Relaxed surfaces of W2La2O9 (P21/c)

Miller indices refer to the conventional cell with roughly a = 7.8 Å, b = 10.0 Å, c = 9.4 Å, beta = 107.5°. A slab's termination, or an adsorbate's site, needn't be the most stable one. Unless it was free, the lattice is the bulk crystal's, which may come from another functional.

A (010) slab (16 La, 72 O and 16 W atoms), relaxed in r2SCAN:
104
Lattice="7.7201 0 0 -2.7622 8.9331 0 0 0 34.813" pbc="T T F"
La 1.283 1.347 8.214
O -0.45 2.978 8.306
La 0.677 5.133 8.269
O 1.343 7.451 8.318
O -2.292 8.004 8.419
O 2.307 3.5 8.454
O 5.691 0.789 8.633
O 3.889 5.7 8.78
O 4.778 3.229 9.351
O 3.029 0.74 9.524
O -1.115 5.846 9.556
W 1.805 8.625 9.572
W 5.016 6.839 9.692
W 6.371 2.363 9.9
W 3.259 4.14 10.081
O 0.271 1.382 10.224
O 1.642 5.128 10.326
O 3.357 7.725 10.35
O 5.365 1.277 11.068
O -0.991 3.596 11.154
O 4.346 5.144 11.169
O -2.009 7.537 11.332
O 1.027 7.987 11.261
O 2.939 2.902 11.353
La 1.942 0.661 11.95
La -0.094 5.886 11.86
La 3.025 8.254 12.8
La 5.002 3.109 12.939
O 6.987 1.397 13.331
O 2.057 6.009 13.383
O 3.982 0.941 13.456
O 5.994 5.344 13.634
O 0.63 3.747 13.651
O -0.357 7.664 13.726
O 1.644 1.24 14.332
O 3.351 3.809 14.517
O 4.682 7.497 14.595
W 1.801 4.774 14.658
W -0.083 2.122 14.927
W -1.47 6.601 14.894
W 3.198 0.305 15.118
O 6.067 3.023 15.207
O 1.975 8.259 15.253
O 0.249 5.704 15.47
O 1.044 3.192 16.051
O -0.736 8.211 16.139
O 7.386 0.868 16.188
O 2.589 5.415 16.328
O 3.467 1.525 16.408
O 5.592 5.885 16.488
La 3.599 7.572 16.861
La 4.387 3.798 16.957
La 0.571 5.135 17.856
La 1.358 1.361 17.952
O -0.635 3.048 18.325
O 1.491 7.408 18.405
O 2.369 3.518 18.485
O -2.429 8.065 18.626
O 5.694 0.722 18.674
O 3.913 5.741 18.762
O 4.709 3.23 19.343
O 2.983 0.674 19.56
O -1.109 5.911 19.606
W 1.76 8.628 19.695
W 6.428 2.333 19.919
W 5.04 6.811 19.886
O 0.276 1.436 20.218
W 3.157 4.159 20.155
O 1.607 5.125 20.296
O 3.314 7.694 20.481
O 5.314 1.269 21.087
O -1.037 3.589 21.179
O 4.328 5.187 21.162
O 2.901 2.924 21.43
O 0.976 7.992 21.357
O -2.03 7.536 21.482
La -0.044 5.824 21.874
La 1.932 0.679 22.013
La 3.016 8.272 22.863
La 5.052 3.047 22.953
O 6.967 1.396 23.481
O 2.019 6.031 23.46
O 3.931 0.946 23.552
O 0.612 3.789 23.644
O 5.949 5.337 23.659
O -0.407 7.657 23.745
O 1.601 1.208 24.463
O 3.316 3.805 24.487
O 4.687 7.551 24.589
W 1.698 4.793 24.732
W -1.413 6.57 24.913
W -0.058 2.094 25.121
W 3.153 0.309 25.241
O 6.073 3.087 25.257
O 1.929 8.193 25.289
O 0.18 5.704 25.462
O 1.069 3.233 26.033
O -0.733 8.144 26.18
O 7.25 0.929 26.394
O 2.651 5.433 26.359
O 3.615 1.482 26.495
La 4.281 3.8 26.544
O 5.408 5.955 26.507
La 3.675 7.586 26.599

A (110) slab (16 La, 72 O and 16 W atoms), relaxed in r2SCAN:
104
Lattice="9.3504 0 0 2.2806 12.4544 0 0 0 26.8979" pbc="T T F"
O 7.1 11.486 7.941
O 11.401 11.473 7.943
O 3.65 5.005 7.997
O 7.989 5.443 8.184
O 2.094 0.525 8.267
O 5.535 7.085 8.449
O 10.105 7.115 8.389
O 6.676 1.016 8.532
La 7.737 3.116 8.882
La 6.533 9.317 9.03
La 10.949 9.254 8.959
La 2.475 2.888 9.087
W 3.035 12.253 9.191
W 4.363 6.023 9.276
W 7.725 12.44 9.32
W 8.969 6.208 9.447
O 9.568 1.699 9.455
O 5.668 4.357 9.623
O 8.897 10.677 9.615
O 9.79 4.433 9.74
O 3.209 7.426 9.656
O 3.711 10.509 9.726
O 4.292 1.386 9.769
O 8.099 7.856 9.937
O 6.304 11.198 10.314
O 3.02 4.816 10.421
O 10.991 12.072 10.62
O 7.714 5.601 10.925
O 1.911 0.099 11.119
O 6.085 0.027 11.212
O 7.281 2.977 11.178
O 5.117 6.176 11.173
O 10.299 6.431 11.158
O 5.396 9.025 11.24
O 10.664 9.452 11.194
O 2.004 2.819 11.44
W 6.215 4.469 11.474
W 9.555 10.929 11.524
W 4.885 10.857 11.582
W 1.605 4.776 11.691
La 9.244 1.575 12.069
La 3.191 7.834 12.108
La 3.906 1.415 12.276
O 4.858 3.585 12.332
La 7.134 7.581 12.337
O 8.297 9.919 12.373
O 9.571 4.09 12.69
O 3.547 10.229 12.671
O 5.935 11.473 12.916
O 2.633 5.449 13.005
O 10.213 11.678 13.069
O 6.665 5.181 13.176
O 4.966 7.273 13.722
O 1.418 0.777 13.829
O 8.998 7.005 13.893
O 5.696 0.981 13.982
O 8.084 2.225 14.227
O 2.06 8.365 14.208
O 3.334 2.535 14.525
La 4.497 4.873 14.561
O 6.773 8.869 14.566
La 7.725 11.04 14.622
La 8.44 4.62 14.79
La 2.387 10.88 14.829
W 10.026 7.678 15.207
W 6.746 1.598 15.316
W 2.076 1.526 15.374
W 5.417 7.986 15.424
O 9.627 9.636 15.458
O 0.967 3.002 15.704
O 6.235 3.429 15.658
O 1.332 6.023 15.739
O 6.514 6.278 15.725
O 4.35 9.477 15.72
O 5.546 12.427 15.686
O 9.721 12.355 15.779
O 3.917 6.853 15.973
O 0.64 0.382 16.278
O 8.611 7.639 16.477
O 5.327 1.257 16.584
O 3.532 4.598 16.961
O 7.339 11.069 17.129
O 7.92 1.946 17.172
O 8.422 5.028 17.242
O 1.842 8.021 17.158
O 2.734 1.777 17.283
O 5.963 8.098 17.275
O 2.063 10.756 17.443
W 2.662 6.246 17.45
W 3.906 0.015 17.578
W 7.268 6.431 17.622
W 8.596 0.202 17.707
La 9.156 9.566 17.811
La 5.098 3.138 17.868
La 0.682 3.2 17.939
La 3.894 9.338 18.016
O 6.096 5.369 18.448
O 4.955 11.438 18.366
O 1.526 5.339 18.509
O 9.537 11.93 18.631
O 3.642 7.011 18.714
O 7.981 7.449 18.901
O 0.23 0.981 18.955
O 4.531 0.968 18.957

A (101) slab (24 La, 108 O and 24 W atoms), relaxed in r2SCAN with the first 106 atoms held:
156
Lattice="10.0356 0 0 0 13.7724 0 0 0 34.3623" pbc="T T F"
O 2.213 0.73 12.145
O 7.231 3.219 12.202
W 2.492 2.509 12.482
O 9.037 8.191 12.525
O 6.091 7.413 12.634
La 5.467 4.984 12.694
O 6.272 11.773 12.663
O 9.115 1.473 12.831
La 9.495 4.084 12.834
O 8.672 11.105 12.827
O 3.081 4.392 12.919
O 6.249 0.824 12.985
W 2.279 6.181 13.219
O 7.901 5.787 13.366
O 2.135 7.985 13.485
W 7.756 7.591 13.632
O 6.954 9.381 13.933
O 3.787 12.949 13.866
O 1.363 2.668 14.024
La 0.541 9.688 14.017
O 0.921 12.299 14.02
O 3.764 2 14.189
O 3.944 6.359 14.217
La 4.569 8.789 14.158
O 0.999 5.582 14.327
W 7.544 11.263 14.369
O 2.805 10.554 14.649
O 7.822 13.043 14.706
O 6.017 4.242 15.028
W 2.526 12.333 14.986
O 8.962 3.465 15.138
La 9.587 1.035 15.197
O 8.782 7.825 15.166
La 5.559 0.136 15.338
O 6.381 7.156 15.331
O 5.938 11.297 15.335
O 1.936 0.443 15.422
O 8.805 10.648 15.489
W 2.738 2.233 15.723
O 7.153 1.839 15.87
O 2.883 4.037 15.988
W 7.297 3.643 16.136
O 8.099 5.432 16.436
O 1.231 9 16.37
La 4.477 5.74 16.52
O 4.097 8.351 16.524
O 3.654 12.492 16.527
O 1.074 2.411 16.721
La 0.449 4.84 16.661
O 1.254 11.824 16.692
O 4.019 1.633 16.83
W 7.509 7.315 16.872
O 2.213 6.605 17.153
O 7.231 9.095 17.21
O 9.037 0.294 17.532
W 2.492 8.385 17.49
O 6.091 13.289 17.642
O 6.272 3.876 17.67
La 5.467 10.86 17.701
O 8.672 3.208 17.835
O 9.115 7.349 17.838
La 9.495 9.96 17.842
O 3.081 10.268 17.926
O 6.249 6.7 17.992
W 2.279 12.057 18.226
O 7.901 11.663 18.374
O 2.135 0.089 18.492
W 7.756 13.467 18.64
O 6.954 1.484 18.94
O 3.787 5.052 18.874
La 0.541 1.791 19.024
O 0.921 4.403 19.028
O 1.363 8.543 19.031
La 4.569 0.892 19.165
O 3.764 7.875 19.196
O 3.944 12.235 19.224
O 0.999 11.458 19.334
W 7.544 3.367 19.376
O 2.805 2.657 19.656
O 7.822 5.146 19.713
W 2.526 4.437 19.994
O 6.017 10.118 20.036
O 8.962 9.34 20.145
La 9.587 6.911 20.205
O 8.782 13.7 20.174
O 5.938 3.4 20.342
La 5.559 6.012 20.346
O 6.381 13.032 20.339
O 1.936 6.319 20.43
O 8.805 2.751 20.496
W 2.738 8.109 20.73
O 7.153 7.715 20.878
O 2.883 9.913 20.996
W 7.297 9.519 21.143
O 1.231 1.104 21.377
O 8.099 11.308 21.444
O 4.097 0.455 21.531
O 3.654 4.595 21.535
La 4.477 11.616 21.528
O 1.254 3.927 21.7
O 1.074 8.287 21.728
La 0.449 10.716 21.669
O 4.019 7.509 21.838
W 7.509 13.191 21.88
O 7.231 1.198 22.217
O 2.213 12.481 22.16
O 7.559 4.94 8.007
O 7.901 7.482 9.403
O 1.645 9.411 9.416
O 4.218 9.902 9.356
W 7.61 5.682 9.55
O 6.081 12.328 10.067
O 9.048 11.402 10.203
O 5.951 5.73 10.35
La 9.538 9.186 10.344
O 6.585 1.272 10.363
La 5.589 8.319 10.357
W 2.841 10.207 10.503
O 8.835 4.945 10.582
O 2.837 12.036 10.603
O 7.154 9.831 10.794
W 7.329 11.694 11.114
La 4.482 0.054 11.424
O 1.253 3.153 11.401
O 8.226 13.371 11.449
O 4.121 2.382 11.598
O 1.671 6.181 11.583
La 0.506 12.687 11.722
O 3.816 9.24 11.764
O 1.217 10.308 11.776
W 7.457 1.439 11.892
W 2.439 0.489 22.47
La 5.524 3.013 22.64
O 6.234 5.392 22.586
O 8.834 6.46 22.598
O 6.689 9.519 22.779
O 9.139 13.317 22.765
La 9.5 1.874 22.939
O 3.209 2.329 22.913
O 6.27 12.547 22.961
W 2.312 4.006 23.248
O 2.136 5.869 23.568
O 7.854 3.664 23.759
O 3.817 10.755 23.78
W 7.858 5.493 23.859
O 1.567 0.656 24
La 4.52 6.513 24.018
La 0.572 7.381 24.005
O 0.933 9.97 24.013
O 4.03 4.298 24.159
O 1.064 3.372 24.296
W 2.592 10.018 24.812
O 6.663 6.289 24.946
O 9.236 5.798 25.006
O 2.883 8.218 24.96
O 2.541 10.76 26.355

A (011) slab (16 La, 72 O and 16 W atoms), relaxed in r2SCAN:
104
Lattice="7.7201 0 0 -2.7622 13.4356 0 0 0 31.9399" pbc="T T F"
O 3.954 13.358 8.165
O -1.122 13.29 8.604
O 4.197 2.005 8.815
O 0.389 2.341 9.213
W 0.106 0.549 9.312
O 0.78 9.518 9.542
La -0.098 11.822 9.955
O 2.75 7.652 10.234
O 6.112 0.821 10.52
W 4.542 1.913 10.476
La 1.143 3.968 10.677
O -1.729 10.1 10.728
O 5.572 3.444 10.791
W 1.772 9.017 10.933
O -2.142 13.12 10.981
O 3.748 0.169 11.123
O 2.895 2.6 11.205
O 2.528 10.627 11.156
La 4.214 6.702 11.957
O 0.239 8.71 11.993
O -0.566 5.118 12.135
O 0.183 2.589 12.226
La 3.078 12.707 12.335
W -1.486 9.994 12.467
O -0.234 11.459 12.472
O 2.31 5.319 12.6
La 1.971 0.78 12.739
W 6.33 3.477 12.743
O 2.606 8.215 12.716
O 5.272 1.937 12.808
O 5.618 8.3 13.011
O 4.76 10.841 13.032
O 4.69 4.569 13.053
La 0.549 6.851 13.565
O 2.042 10.879 14.023
O 1.192 13.255 13.992
O 2.856 2.73 14.144
W 3.11 4.491 14.241
O 6.993 0.25 14.29
O 6.653 3.388 14.52
O 3.865 6.581 14.528
O -0.638 10.056 14.477
La 3.595 9.207 14.599
W 0.457 11.561 14.597
O -1.135 12.739 14.755
O 1.566 5.043 15.051
O -1.15 6.059 15.21
La 5.029 1.638 15.279
O 1.501 7.949 15.564
O 4.253 4.41 15.694
O 4.647 11.166 15.791
W 4.919 12.939 15.855
W 4.996 6.436 16.085
O 5.269 8.209 16.149
O 0.705 1.53 16.246
O 0.694 11.426 16.376
La -0.071 4.301 16.661
O 3.346 13.316 16.73
O 3.392 0.897 16.889
O 3.33 6.636 17.185
W 1.738 7.814 17.343
La -1.4 10.168 17.341
O 6.025 2.551 17.42
O -1.669 12.794 17.412
O 2.834 9.319 17.462
O 5.685 5.69 17.65
W 1.847 1.449 17.699
O 2.102 3.21 17.796
O 1.004 6.12 17.948
O 0.153 8.496 17.917
La 1.647 12.524 18.375
O 0.268 1.371 18.887
O 5.156 8.534 18.907
O 4.298 11.075 18.929
O -0.314 4.002 19.132
W 6.348 2.463 19.197
La 2.986 5.16 19.201
O -0.41 11.161 19.224
O 2.648 0.621 19.34
O 2.429 7.916 19.468
W 3.682 9.381 19.473
La -0.882 6.668 19.605
O 4.775 3.351 19.714
O 5.524 0.821 19.804
O 1.957 10.665 19.947
La -2.018 12.674 19.982
O 2.063 3.34 20.735
O 1.21 5.771 20.817
O -0.333 8.748 20.784
O 4.338 6.255 20.959
W 0.423 10.358 21.007
O 7.106 2.495 21.149
O 3.925 9.276 21.212
La 3.814 1.972 21.263
O 6.566 5.119 21.42
W 0.416 4.026 21.464
O -0.555 11.723 21.706
La 2.294 7.553 21.985
O 1.416 9.857 22.398
W 4.852 5.39 22.628
O 4.569 3.599 22.727
O 0.761 3.935 23.125
O 3.317 6.085 23.336
O 5.962 6.018 23.775
